Relaxed structures from a DFT study of these cases:
- MoCl5 adsorbed on a full inhibitor layer of butyltrihydroxysilane (bound by Si(nBu)(OH)3 + OH* → SiC4H11O3* + H2O; 3.6 per nm²) on amorphous Al2O3 with 7.2 OH per nm²
- the reaction [C4H10O3Si]H* + MoCl5 → [C4H10O3Si]MoCl4* + HCl at a full inhibitor layer of butyltrihydroxysilane (bound by Si(nBu)(OH)3 + OH* → SiC4H11O3* + H2O; 3.6 per nm²) on amorphous Al2O3 with 7.2 OH per nm²
- the reaction O-H* + MoCl5 → O-MoCl4* + HCl at a full inhibitor layer of butyltrihydroxysilane (bound by Si(nBu)(OH)3 + OH* → SiC4H11O3* + H2O; 3.6 per nm²) on amorphous Al2O3 with 7.2 OH per nm²
- the reaction MoCl5 → MoCl4* + Cl* at a full inhibitor layer of butyltrihydroxysilane (bound by Si(nBu)(OH)3 + OH* → SiC4H11O3* + H2O; 3.6 per nm²) on amorphous Al2O3 with 7.2 OH per nm²
- MoCl5 adsorbed on a full inhibitor layer of butyltrihydroxysilane (bound by Si(nBu)(OH)3 + OH* → SiC4H11O3* + H2O; 3.6 per nm²), less one molecule per cell, on amorphous Al2O3 with 7.2 OH per nm²
- the reaction O-H* + MoCl5 → O-MoCl4* + HCl at a full inhibitor layer of butyltrihydroxysilane (bound by Si(nBu)(OH)3 + OH* → SiC4H11O3* + H2O; 3.6 per nm²), less one molecule per cell, on amorphous Al2O3 with 7.2 OH per nm²
- the reaction [C4H10O3Si]H* + MoCl5 → [C4H10O3Si]MoCl4* + HCl at a full inhibitor layer of butyltrihydroxysilane (bound by Si(nBu)(OH)3 + OH* → SiC4H11O3* + H2O; 3.6 per nm²), less one molecule per cell, on amorphous Al2O3 with 7.2 OH per nm²

They can include metastable forms and reference structures, such as a clean host or a free molecule. Learned potentials proposed many of the starting structures, and made any amorphous part.

A slab (Al36C16H54O69Si4), relaxed in r2SCAN+rVV10 with the first 52 atoms held:
179
Lattice="10.3634 0 0 -0.0736 10.699 0 0 0 32.5" pbc="T T F"
H 0.559 4.656 6
H 9.607 0.713 6.199
H 5.632 10.403 6.731
O 0.467 5.129 6.829
O 9.748 10.666 6.761
H 9.216 6.821 7.071
O 5.081 10.394 7.52
H 5.85 3.325 7.611
H 1.074 0.032 7.696
O 8.667 6.339 7.703
O 9.895 2.857 7.856
O 7.309 9.059 7.923
O 7.394 1.112 8.008
O 5.21 2.731 8.013
O 2.407 3.369 8.13
Al 9.449 4.684 8.081
Al 1.776 5.05 8.104
O 2.843 6.349 8.106
Al 8.641 10.293 8.097
O 1.708 0.529 8.281
Al 1.059 2.227 8.485
Al 5.694 1.061 8.626
O 7.882 4.029 8.639
O 9.609 8.793 8.656
Al 8.473 2.212 8.85
Al 5.698 9.097 8.78
Al 8.071 7.672 8.858
O 3.776 9.044 9.201
Al 3.864 3.176 9.336
O 0.419 4.942 9.326
O 9.387 0.712 9.424
Al 3.141 7.388 9.432
O 4.031 1.361 9.509
O 6.329 7.542 9.528
Al 2.936 10.63 9.5
O 5.972 10.427 9.972
Al 6.879 4.149 10.114
O 0.801 2.328 10.245
O 5.134 4.168 10.174
Al 10.305 8.272 10.16
O 1.593 7.613 10.329
O 9.011 7.104 10.36
O 7.605 2.534 10.503
O 2.728 4.054 10.619
Al 0.226 0.58 10.739
O 4.096 6.629 10.674
Al 0.954 4.024 10.781
O 1.936 10.629 10.955
O 7.274 5.504 11.122
Al 5.875 6.843 11.183
O 9.971 9.604 11.252
Al 4.009 4.947 11.604
Al 5.906 10.102 11.637
Al 8.881 5.954 11.728
O 10.048 4.565 11.952
Al 8.015 1.815 12.085
Al 1.987 7.258 12.084
O 9.74 1.327 12.188
O 6.401 8.437 12.205
O 4.394 10.507 12.473
O 6.889 0.546 12.581
O 2.486 5.642 12.577
O 5.232 5.985 12.621
O 4.513 3.565 12.75
O 0.264 7.414 12.663
Al 2.558 10.386 12.688
Al 10.098 9.114 12.899
O 2.729 8.525 13.068
O 7.645 3.111 13.191
O 2.307 1.432 13.304
O 0.879 10.227 13.528
O 8.603 5.945 13.56
Al 0.399 1.205 13.671
Al 3.502 2.582 13.808
Al 6.013 3.33 13.765
Al 9.654 4.394 13.805
Al 7.091 8.48 13.892
Al 5.342 0.228 14.007
O 8.836 8.617 13.995
O 0.298 2.921 14.269
Al 2.288 5.359 14.323
Al 5.142 6.136 14.324
O 5.069 1.898 14.462
O 0.573 5.51 14.534
Al 9.965 7.034 14.482
H 1.2 3.252 14.606
O 9.349 0.939 14.836
O 2.666 3.738 14.824
O 6.591 9.972 14.784
O 6.023 4.698 14.878
O 3.502 6.587 14.88
O 6.488 7.153 14.862
Al 2.84 8.341 14.944
O 3.834 10.022 14.869
O 0.996 8.069 15.186
Al 7.586 5.575 15.295
O 8.69 4.118 15.356
Al 8.058 0.034 15.607
Al 9.129 2.478 15.791
H 3.773 10.26 15.808
O 9.002 6.726 15.998
H 0.739 8.545 15.986
O 7.544 1.655 16.355
H 2.56 2.837 16.359
H 5.729 7.765 16.605
O 3.03 8.588 16.723
O 8.429 9.746 16.943
O 2.597 2.107 17.013
O 10.293 2.446 17.085
O 7.307 5.555 17.235
O 0.917 10.695 17.209
H 9.317 9.906 17.286
H 1.702 10.127 17.297
H 4.4 2.307 17.383
O 5.348 7.37 17.403
H 6.511 6.073 17.517
O 5.289 2.632 17.609
H 10.062 4.285 17.618
Si 8.836 6.245 17.562
Si 1.169 1.587 17.673
Si 6.604 1.718 17.745
H 6.823 10.228 17.903
O 6.136 0.141 17.963
H 2.818 5.753 18.024
Si 3.873 7.948 17.951
O 9.893 5.133 18.063
H 7.993 8.249 18.576
H 8.066 3.333 18.839
C 3.028 6.529 18.773
H 4.748 9.803 18.847
C 8.72 7.502 18.893
H 9.68 8.031 18.972
C 7.66 2.353 19.116
H 2.048 6.876 19.121
O 4.151 9.079 19.096
H 8.534 1.696 19.208
C 1.233 1.686 19.515
H 4.802 5.596 19.58
H 2.629 0.05 19.793
H 3.383 1.626 19.769
H 1.108 2.73 19.824
H 0.353 1.156 19.903
H 3.046 3.93 19.897
C 3.822 5.93 19.941
C 2.5 1.083 20.13
H 7.34 6.453 20.184
H 7.73 9.752 20.247
C 8.332 6.918 20.258
H 6.076 3.122 20.37
H 1.037 5.303 20.365
C 6.939 2.452 20.462
H 9.028 6.121 20.536
C 3.126 4.751 20.619
H 6.533 1.47 20.736
H 4.014 6.715 20.682
H 6.362 8.798 20.822
C 7.368 9.143 21.079
C 1.746 5.094 21.169
H 8.272 3.914 21.29
H 3.764 4.382 21.43
C 8.303 7.973 21.365
H 9.322 8.347 21.523
C 7.849 2.946 21.58
C 2.497 1.098 21.654
H 8.701 2.262 21.677
H 1.335 4.273 21.759
H 1.793 5.975 21.816
H 4.64 1.117 21.934
H 7.285 9.801 21.947
H 3.87 10.199 21.878
H 1.63 0.53 22.013
H 2.356 2.125 22.007
C 3.778 0.518 22.237
H 8.007 7.487 22.299
H 6.276 3.749 22.837
C 7.128 3.068 22.915
H 6.743 2.099 23.242
H 3.756 0.498 23.328
H 7.788 3.446 23.697

A slab (Al36C16H54O69Si4), relaxed in r2SCAN+rVV10 with the first 52 atoms held:
179
Lattice="10.3634 0 0 -0.0736 10.699 0 0 0 32.5" pbc="T T F"
H 0.559 4.656 6
H 9.607 0.713 6.199
H 5.632 10.403 6.731
O 0.467 5.129 6.829
O 9.748 10.666 6.761
H 9.216 6.821 7.071
O 5.081 10.394 7.52
H 5.85 3.325 7.611
H 1.074 0.032 7.696
O 8.667 6.339 7.703
O 9.895 2.857 7.856
O 7.309 9.059 7.923
O 7.394 1.112 8.008
O 5.21 2.731 8.013
O 2.407 3.369 8.13
Al 9.449 4.684 8.081
Al 1.776 5.05 8.104
O 2.843 6.349 8.106
Al 8.641 10.293 8.097
O 1.708 0.529 8.281
Al 1.059 2.227 8.485
Al 5.694 1.061 8.626
O 7.882 4.029 8.639
O 9.609 8.793 8.656
Al 8.473 2.212 8.85
Al 5.698 9.097 8.78
Al 8.071 7.672 8.858
O 3.776 9.044 9.201
Al 3.864 3.176 9.336
O 0.419 4.942 9.326
O 9.387 0.712 9.424
Al 3.141 7.388 9.432
O 4.031 1.361 9.509
O 6.329 7.542 9.528
Al 2.936 10.63 9.5
O 5.972 10.427 9.972
Al 6.879 4.149 10.114
O 0.801 2.328 10.245
O 5.134 4.168 10.174
Al 10.305 8.272 10.16
O 1.593 7.613 10.329
O 9.011 7.104 10.36
O 7.605 2.534 10.503
O 2.728 4.054 10.619
Al 0.226 0.58 10.739
O 4.096 6.629 10.674
Al 0.954 4.024 10.781
O 1.936 10.629 10.955
O 7.274 5.504 11.122
Al 5.875 6.843 11.183
O 9.971 9.604 11.252
Al 4.009 4.947 11.604
Al 5.913 10.11 11.641
Al 8.881 5.951 11.727
O 10.05 4.562 11.957
Al 8.022 1.813 12.082
Al 1.984 7.26 12.085
O 9.747 1.329 12.194
O 6.391 8.436 12.202
O 4.398 10.512 12.475
O 6.901 0.549 12.582
O 2.481 5.642 12.574
O 5.231 5.976 12.621
O 4.521 3.547 12.718
O 0.263 7.423 12.674
Al 2.56 10.386 12.7
Al 10.09 9.125 12.904
O 2.735 8.52 13.067
O 2.287 1.452 13.249
O 7.644 3.11 13.185
O 0.884 10.223 13.538
O 8.601 5.944 13.557
Al 0.409 1.203 13.678
Al 6.01 3.335 13.737
Al 3.477 2.593 13.763
Al 9.656 4.39 13.81
Al 7.076 8.479 13.887
Al 5.295 0.227 14.028
O 8.82 8.63 13.995
O 0.292 2.912 14.308
Al 2.284 5.366 14.322
Al 5.133 6.136 14.325
O 5.042 1.914 14.478
O 0.567 5.502 14.534
Al 9.956 7.03 14.478
H 1.197 3.246 14.634
O 9.356 0.913 14.844
O 2.682 3.747 14.802
O 6.545 9.965 14.78
O 3.708 10.102 14.841
O 6.011 4.687 14.87
O 3.498 6.593 14.873
O 6.488 7.144 14.854
Al 2.821 8.351 14.944
O 0.987 8.052 15.189
Al 7.578 5.57 15.284
O 8.681 4.114 15.351
Al 8.041 0.016 15.593
H 3.47 10.516 15.688
Al 9.124 2.468 15.779
O 8.996 6.722 15.996
H 0.815 8.307 16.103
H 2.543 2.531 16.243
O 7.54 1.649 16.323
O 2.323 1.623 16.516
H 4.887 2.531 16.454
H 5.737 7.802 16.661
O 2.993 8.555 16.714
O 8.33 9.728 16.951
O 10.195 2.414 17.151
O 7.286 5.547 17.218
O 5.244 2.663 17.342
H 9.205 9.878 17.339
O 5.312 7.347 17.403
H 6.487 6.061 17.499
Si 1.098 1.523 17.628
H 10.026 4.263 17.627
Si 8.813 6.234 17.557
H 1.437 10.027 17.565
O 0.655 10.601 17.589
Si 6.56 1.776 17.671
O 6.093 0.211 17.94
H 6.78 10.293 17.886
Si 3.855 7.975 17.955
O 9.872 5.123 18.054
H 3.234 5.654 18.366
H 7.98 8.244 18.582
H 4.71 9.894 18.745
H 8.203 3.21 18.807
H 1.94 6.734 18.825
C 3.026 6.603 18.881
C 8.679 7.473 18.903
H 9.646 7.975 19.04
O 4.155 9.151 19.039
C 7.436 2.497 19.124
H 3.642 1.288 19.289
C 1.619 2.033 19.326
H 1.92 3.087 19.308
H 7.979 1.677 19.613
H 6.128 4.112 19.701
H 2.472 0.098 19.8
C 2.738 1.156 19.897
H 0.732 1.99 19.972
C 6.493 3.172 20.132
H 7.231 6.393 20.089
H 0.914 5.249 20.202
C 8.224 6.842 20.227
H 5.599 2.561 20.302
C 3.475 6.517 20.346
H 7.561 9.648 20.302
H 4.57 6.468 20.389
H 8.898 6.027 20.502
H 3.242 4.405 20.612
H 6.204 8.665 20.846
H 3.202 7.446 20.857
C 2.9 5.323 21.101
C 7.205 9.013 21.117
C 1.379 5.325 21.187
H 5.078 0.596 21.29
H 8.101 3.992 21.297
C 3.073 1.427 21.36
C 8.153 7.848 21.376
H 3.382 2.471 21.479
C 7.17 3.441 21.47
H 9.162 8.227 21.576
H 1.02 6.247 21.656
H 1.016 4.486 21.785
H 3.781 10.153 21.813
C 4.163 0.5 21.882
H 7.461 2.483 21.916
H 2.165 1.31 21.963
H 6.001 5.183 22.02
H 7.109 9.645 22.002
H 3.322 5.305 22.111
H 7.839 7.316 22.281
C 6.278 4.21 22.435
H 5.353 3.662 22.63
H 4.414 0.716 22.922
H 6.774 4.384 23.392

A slab (Al36C16H54O69Si4), relaxed in r2SCAN+rVV10 with the first 52 atoms held:
179
Lattice="10.3634 0 0 -0.0736 10.699 0 0 0 32.5" pbc="T T F"
H 0.559 4.656 6
H 9.607 0.713 6.199
H 5.632 10.403 6.731
O 0.467 5.129 6.829
O 9.748 10.666 6.761
H 9.216 6.821 7.071
O 5.081 10.394 7.52
H 5.85 3.325 7.611
H 1.074 0.032 7.696
O 8.667 6.339 7.703
O 9.895 2.857 7.856
O 7.309 9.059 7.923
O 7.394 1.112 8.008
O 5.21 2.731 8.013
O 2.407 3.369 8.13
Al 9.449 4.684 8.081
Al 1.776 5.05 8.104
O 2.843 6.349 8.106
Al 8.641 10.293 8.097
O 1.708 0.529 8.281
Al 1.059 2.227 8.485
Al 5.694 1.061 8.626
O 7.882 4.029 8.639
O 9.609 8.793 8.656
Al 8.473 2.212 8.85
Al 5.698 9.097 8.78
Al 8.071 7.672 8.858
O 3.776 9.044 9.201
Al 3.864 3.176 9.336
O 0.419 4.942 9.326
O 9.387 0.712 9.424
Al 3.141 7.388 9.432
O 4.031 1.361 9.509
O 6.329 7.542 9.528
Al 2.936 10.63 9.5
O 5.972 10.427 9.972
Al 6.879 4.149 10.114
O 0.801 2.328 10.245
O 5.134 4.168 10.174
Al 10.305 8.272 10.16
O 1.593 7.613 10.329
O 9.011 7.104 10.36
O 7.605 2.534 10.503
O 2.728 4.054 10.619
Al 0.226 0.58 10.739
O 4.096 6.629 10.674
Al 0.954 4.024 10.781
O 1.936 10.629 10.955
O 7.274 5.504 11.122
Al 5.875 6.843 11.183
O 9.971 9.604 11.252
Al 4.009 4.947 11.604
Al 5.906 10.112 11.65
Al 8.883 5.963 11.728
O 10.045 4.568 11.95
Al 8.024 1.806 12.078
Al 1.975 7.251 12.082
O 9.752 1.331 12.193
O 6.393 8.437 12.214
O 4.41 10.507 12.526
O 6.921 0.529 12.587
O 2.469 5.632 12.57
O 5.229 5.973 12.611
O 4.508 3.547 12.727
O 0.248 7.398 12.651
Al 2.566 10.377 12.687
Al 10.102 9.103 12.901
O 2.724 8.518 13.066
O 7.643 3.115 13.161
O 2.32 1.419 13.319
O 0.883 10.222 13.517
O 8.588 5.947 13.562
Al 0.422 1.206 13.668
Al 6.012 3.322 13.724
Al 3.515 2.572 13.804
Al 9.65 4.387 13.79
Al 7.085 8.48 13.901
O 8.833 8.604 13.995
Al 5.362 0.206 14.086
O 0.315 2.93 14.261
Al 2.269 5.354 14.316
Al 5.126 6.137 14.309
O 5.085 1.902 14.463
O 0.552 5.508 14.545
Al 9.931 7.029 14.503
H 1.219 3.257 14.597
O 2.675 3.735 14.811
O 5.996 4.682 14.847
O 6.669 9.979 14.831
O 9.424 0.952 14.875
O 3.491 6.564 14.859
O 6.462 7.15 14.859
Al 2.816 8.313 14.943
O 3.871 9.963 14.925
Al 7.558 5.566 15.244
O 0.955 8.066 15.157
O 8.665 4.102 15.31
Al 8.105 10.687 15.657
Al 9.179 2.501 15.796
H 3.822 10.236 15.854
O 8.921 6.733 16.03
H 0.751 8.447 16.022
O 7.646 1.61 16.41
H 2.607 3.127 16.453
O 2.912 8.418 16.703
H 5.651 8.052 16.934
O 8.976 9.821 16.874
O 10.276 2.678 17.133
O 7.232 5.476 17.132
O 5.454 0.596 17.259
O 2.613 2.727 17.348
H 4.942 3.267 17.421
H 8.589 9.143 17.429
H 6.755 4.683 17.479
H 0.389 10.673 17.472
O 1.305 0.443 17.613
Si 6.549 1.719 17.648
H 10.022 4.34 17.646
Si 8.697 6.197 17.573
O 5.879 3.232 17.664
O 5.337 8.098 17.844
H 4.85 0.17 17.923
Si 1.21 2.077 17.899
O 9.819 5.181 18.111
Si 3.737 8.409 18.066
H 2.784 10.376 18.403
H 7.604 8.156 18.507
O 3.637 9.972 18.662
H 2.947 6.251 18.802
C 8.303 7.413 18.908
H 1.127 8.227 18.983
H 7.892 0.482 19.215
C 7.408 1.465 19.259
H 8.225 2.194 19.345
C 3.029 7.224 19.301
H 9.197 7.932 19.264
C 1.103 2.425 19.714
H 6.656 6.264 19.717
H 0.866 3.489 19.838
C 1.65 7.698 19.795
H 1.015 6.839 20.036
H 0.244 1.876 20.122
H 3.217 2.638 20.109
C 7.561 6.754 20.094
H 3.706 7.078 20.149
H 5.578 0.965 20.321
H 8.698 4.926 20.302
H 2.614 1.017 20.378
C 6.478 1.575 20.475
C 2.364 2.077 20.51
H 0.122 9.956 20.46
H 6.132 2.61 20.556
H 7.206 7.555 20.752
H 2.523 9.367 20.834
C 8.374 5.766 20.923
C 1.739 8.624 21.006
H 7.884 9.959 21.058
H 9.295 6.252 21.267
C 0.424 9.329 21.306
H 9.983 8.612 21.49
C 7.139 1.143 21.784
H 6.669 4.749 21.796
H 6.296 9.821 21.811
H 8.104 1.655 21.884
H 2.057 8.037 21.875
C 7.26 10.334 21.872
C 2.228 2.364 22
H 1.976 3.421 22.14
C 7.584 5.252 22.119
H 0.498 9.973 22.185
H 1.38 1.793 22.396
H 4.335 2.628 22.43
H 3.764 0.974 22.641
H 6.523 1.476 22.624
H 8.164 4.54 22.708
C 3.492 2.024 22.778
H 7.29 6.073 22.779
H 7.739 10.043 22.808
H 3.373 2.203 23.848

A slab (Al36C16Cl5H54MoO69Si4, net moment 1 μB), relaxed in r2SCAN+rVV10 with the first 52 atoms held:
185
Lattice="10.3634 0 0 -0.0736 10.699 0 0 0 32.5" pbc="T T F"
H 0.559 4.656 6
H 9.607 0.713 6.199
H 5.632 10.403 6.731
O 0.467 5.129 6.829
O 9.748 10.666 6.761
H 9.216 6.821 7.071
O 5.081 10.394 7.52
H 5.85 3.325 7.611
H 1.074 0.032 7.696
O 8.667 6.339 7.703
O 9.895 2.857 7.856
O 7.309 9.059 7.923
O 7.394 1.112 8.008
O 5.21 2.731 8.013
O 2.407 3.369 8.13
Al 9.449 4.684 8.081
Al 1.776 5.05 8.104
O 2.843 6.349 8.106
Al 8.641 10.293 8.097
O 1.708 0.529 8.281
Al 1.059 2.227 8.485
Al 5.694 1.061 8.626
O 7.882 4.029 8.639
O 9.609 8.793 8.656
Al 8.473 2.212 8.85
Al 5.698 9.097 8.78
Al 8.071 7.672 8.858
O 3.776 9.044 9.201
Al 3.864 3.176 9.336
O 0.419 4.942 9.326
O 9.387 0.712 9.424
Al 3.141 7.388 9.432
O 4.031 1.361 9.509
O 6.329 7.542 9.528
Al 2.936 10.63 9.5
O 5.972 10.427 9.972
Al 6.879 4.149 10.114
O 0.801 2.328 10.245
O 5.134 4.168 10.174
Al 10.305 8.272 10.16
O 1.593 7.613 10.329
O 9.011 7.104 10.36
O 7.605 2.534 10.503
O 2.728 4.054 10.619
Al 0.226 0.58 10.739
O 4.096 6.629 10.674
Al 0.954 4.024 10.781
O 1.936 10.629 10.955
O 7.274 5.504 11.122
Al 5.875 6.843 11.183
O 9.971 9.604 11.252
Al 4.009 4.947 11.604
Al 8.887 5.955 11.724
Al 5.895 10.115 11.651
O 10.028 4.544 11.934
Al 8.027 1.798 12.078
Al 1.981 7.261 12.075
O 9.739 1.291 12.222
O 6.406 8.461 12.24
O 4.406 10.514 12.533
O 6.898 0.544 12.592
O 2.473 5.646 12.554
O 5.223 5.982 12.592
O 0.249 7.38 12.638
O 4.531 3.528 12.691
Al 2.557 10.378 12.699
Al 10.087 9.081 12.9
O 2.724 8.527 13.064
O 7.695 3.133 13.155
O 2.309 1.384 13.347
O 8.576 5.912 13.557
O 0.854 10.187 13.571
Al 0.352 1.15 13.738
Al 6.035 3.32 13.695
Al 3.528 2.547 13.762
Al 9.587 4.305 13.765
Al 7.112 8.541 13.937
O 8.858 8.545 14.016
Al 5.401 0.214 14.082
O 0.288 2.877 14.263
Al 2.253 5.362 14.289
Al 5.141 6.157 14.28
O 5.109 1.907 14.44
O 0.527 5.429 14.499
Al 9.949 6.97 14.478
H 1.196 3.223 14.553
O 2.679 3.737 14.721
O 6.038 4.716 14.75
O 3.513 6.55 14.85
O 6.456 7.191 14.86
Al 2.854 8.302 14.94
O 3.923 9.938 14.934
O 6.728 10.045 14.889
O 9.326 0.955 15.012
O 1.037 7.909 15.146
Al 7.574 5.566 15.194
O 8.674 4.08 15.347
Al 9.273 2.531 15.917
H 3.875 10.231 15.858
Al 8.085 0.057 15.986
O 8.951 6.684 16.032
H 0.94 8.056 16.099
H 2.8 3.546 16.297
H 5.76 7.934 16.504
O 7.712 1.757 16.705
O 2.909 8.398 16.724
Cl 10.032 9.753 17.035
O 0.24 2.73 17.055
O 5.667 3.429 17.076
O 7.164 5.474 17.056
H 4.693 3.481 17.2
H 6.57 4.68 17.248
O 5.335 0.811 17.275
O 2.85 3.424 17.282
O 5.512 8.433 17.301
H 1.388 0.293 17.424
Si 8.675 6.038 17.519
O 2.114 0.91 17.615
Si 6.342 2.034 17.633
H 10.108 4.221 17.588
H 6.672 9.469 17.612
O 7.574 9.906 17.581
Si 1.641 2.478 17.876
Si 3.961 8.35 17.927
H 4.954 0.238 17.977
O 9.751 4.997 18.077
H 3.851 5.986 18.235
H 3.069 10.321 18.539
H 7.499 7.765 18.627
O 3.845 9.774 18.767
C 3.983 6.803 18.961
C 8.315 7.123 18.963
H 9.278 7.629 19.164
H 5.021 6.715 19.312
Mo 8.813 9.718 19.275
Cl 9.291 1.196 19.431
C 6.532 2.391 19.443
H 4.932 3.864 19.5
H 7.322 3.138 19.592
H 4.403 2.21 19.722
C 1.535 2.891 19.691
Cl 0.679 8.991 19.655
H 2 6.67 19.84
H 0.549 3.331 19.885
H 2.243 3.708 19.871
H 7.334 5.443 19.923
H 6.821 1.51 20.011
C 5.195 2.92 19.989
Cl 6.593 9.617 20.067
C 7.912 6.327 20.222
C 3.046 6.59 20.153
H 1.288 0.836 20.388
H 9.857 5.425 20.439
H 3.167 5.562 20.517
H 2.857 1.501 20.709
C 1.793 1.758 20.695
H 7.234 6.938 20.826
H 3.229 8.577 20.977
C 9.107 5.905 21.072
C 3.318 7.539 21.315
C 5.18 3.127 21.503
H 9.571 6.807 21.482
H 4.361 7.415 21.632
Cl 9.015 9.604 21.657
H 4.176 3.46 21.788
H 5.856 3.95 21.76
H 8.329 4.021 21.819
H 4.961 1.021 21.988
C 1.343 2.099 22.11
H 0.26 2.271 22.101
H 6.604 1.62 22.184
C 8.712 4.97 22.205
H 1.347 7.484 22.209
C 5.552 1.886 22.304
H 1.8 3.048 22.418
C 2.385 7.296 22.493
H 1.236 0.052 22.8
H 9.567 4.745 22.844
H 7.933 5.412 22.833
H 2.455 6.262 22.843
C 1.685 1 23.106
H 2.766 0.853 23.17
H 2.621 7.951 23.333
H 5.374 2.041 23.37
H 1.319 1.234 24.107

A slab (Al36C16Cl5H54MoO69Si4, net moment 1 μB), relaxed in r2SCAN+rVV10 with the first 52 atoms held:
185
Lattice="10.3634 0 0 -0.0736 10.699 0 0 0 32.5" pbc="T T F"
H 0.559 4.656 6
H 9.607 0.713 6.199
H 5.632 10.403 6.731
O 0.467 5.129 6.829
O 9.748 10.666 6.761
H 9.216 6.821 7.071
O 5.081 10.394 7.52
H 5.85 3.325 7.611
H 1.074 0.032 7.696
O 8.667 6.339 7.703
O 9.895 2.857 7.856
O 7.309 9.059 7.923
O 7.394 1.112 8.008
O 5.21 2.731 8.013
O 2.407 3.369 8.13
Al 9.449 4.684 8.081
Al 1.776 5.05 8.104
O 2.843 6.349 8.106
Al 8.641 10.293 8.097
O 1.708 0.529 8.281
Al 1.059 2.227 8.485
Al 5.694 1.061 8.626
O 7.882 4.029 8.639
O 9.609 8.793 8.656
Al 8.473 2.212 8.85
Al 5.698 9.097 8.78
Al 8.071 7.672 8.858
O 3.776 9.044 9.201
Al 3.864 3.176 9.336
O 0.419 4.942 9.326
O 9.387 0.712 9.424
Al 3.141 7.388 9.432
O 4.031 1.361 9.509
O 6.329 7.542 9.528
Al 2.936 10.63 9.5
O 5.972 10.427 9.972
Al 6.879 4.149 10.114
O 0.801 2.328 10.245
O 5.134 4.168 10.174
Al 10.305 8.272 10.16
O 1.593 7.613 10.329
O 9.011 7.104 10.36
O 7.605 2.534 10.503
O 2.728 4.054 10.619
Al 0.226 0.58 10.739
O 4.096 6.629 10.674
Al 0.954 4.024 10.781
O 1.936 10.629 10.955
O 7.274 5.504 11.122
Al 5.875 6.843 11.183
O 9.971 9.604 11.252
Al 4.009 4.947 11.604
Al 5.895 10.11 11.647
Al 8.887 5.955 11.725
O 10.03 4.546 11.935
Al 8.023 1.799 12.079
Al 1.981 7.259 12.071
O 9.736 1.29 12.222
O 6.405 8.46 12.246
O 4.406 10.527 12.512
O 6.892 0.544 12.597
O 2.475 5.647 12.558
O 5.227 5.98 12.596
O 0.249 7.38 12.636
O 4.528 3.532 12.693
Al 2.564 10.385 12.691
Al 10.091 9.081 12.899
O 2.729 8.531 13.047
O 7.687 3.132 13.154
O 2.31 1.388 13.347
O 8.578 5.913 13.559
O 0.859 10.188 13.569
Al 0.355 1.152 13.736
Al 6.032 3.327 13.695
Al 3.529 2.55 13.766
Al 9.597 4.311 13.767
Al 7.112 8.534 13.948
O 8.861 8.547 14.016
Al 5.424 0.227 14.057
O 0.293 2.88 14.256
Al 2.256 5.368 14.295
Al 5.144 6.154 14.286
O 5.113 1.913 14.44
O 0.529 5.431 14.504
Al 9.95 6.974 14.479
H 1.199 3.224 14.552
O 2.683 3.74 14.73
O 6.033 4.71 14.77
O 3.517 6.559 14.852
O 6.461 7.182 14.87
Al 2.865 8.316 14.91
O 3.953 9.94 14.897
O 6.734 10.044 14.887
O 9.329 0.957 15.012
O 1.049 7.904 15.132
Al 7.575 5.564 15.202
O 8.677 4.079 15.344
H 3.912 10.213 15.827
Al 9.271 2.531 15.917
Al 8.09 0.047 15.983
O 8.946 6.699 16.034
H 0.961 8.064 16.084
H 2.812 3.539 16.301
O 7.715 1.747 16.708
H 5.701 7.836 16.677
O 2.918 8.477 16.68
O 0.248 2.749 17.04
Cl 10.045 9.74 17.012
O 7.195 5.454 17.071
O 5.347 0.778 17.233
O 5.676 3.423 17.166
H 4.696 3.471 17.242
O 2.864 3.414 17.287
H 6.597 4.668 17.282
H 1.366 0.319 17.477
H 10.167 4.281 17.54
Si 8.696 6.051 17.525
O 5.471 8.316 17.488
Si 6.343 1.993 17.644
O 7.591 9.867 17.57
O 2.082 0.93 17.713
H 6.682 9.481 17.661
H 4.916 0.224 17.93
Si 1.628 2.513 17.897
O 9.836 5.058 18.045
Si 3.867 8.392 17.96
H 7.567 7.814 18.625
H 3.059 10.406 18.577
H 4.003 6.077 18.669
O 3.838 9.844 18.761
H 2.421 6.732 19.008
C 8.298 7.091 18.998
C 3.491 6.962 19.075
Mo 8.875 9.684 19.261
Cl 9.369 1.16 19.373
H 9.254 7.506 19.358
C 6.552 2.256 19.464
H 4.602 3.212 19.637
H 7.153 3.163 19.606
Cl 0.723 8.899 19.599
C 1.484 3.002 19.69
H 2.165 3.849 19.844
H 6.724 5.848 19.798
H 0.485 3.423 19.85
H 4.625 1.492 20.004
H 7.071 1.454 19.975
C 5.183 2.426 20.134
Cl 6.676 9.655 20.091
H 8.738 4.46 20.198
C 7.639 6.326 20.167
H 1.242 0.993 20.514
C 3.891 7.17 20.539
H 0.141 6.135 20.569
H 4.96 7.398 20.606
H 2.824 1.663 20.739
C 1.765 1.926 20.747
C 8.524 5.296 20.869
H 7.319 7.07 20.904
H 3.375 8.051 20.938
H 4.057 5.079 20.971
H 2.505 5.772 21.391
C 9.837 5.862 21.39
C 3.584 5.962 21.413
C 5.281 2.739 21.628
Cl 9.137 9.623 21.643
H 7.944 4.883 21.701
H 5.849 3.667 21.762
H 4.275 2.948 22.008
H 0 5.122 21.995
H 9.675 6.752 22.003
H 6.946 1.433 22.175
C 1.372 2.358 22.154
H 0.29 2.541 22.18
H 5.36 0.686 22.318
H 1.851 3.319 22.383
C 5.907 1.622 22.453
C 4.053 6.132 22.85
H 5.132 6.303 22.892
H 1.269 0.364 22.987
H 2.829 1.157 23.218
C 1.748 1.322 23.203
H 3.567 6.99 23.321
H 5.893 1.868 23.516
H 3.833 5.25 23.455
H 1.444 1.63 24.205
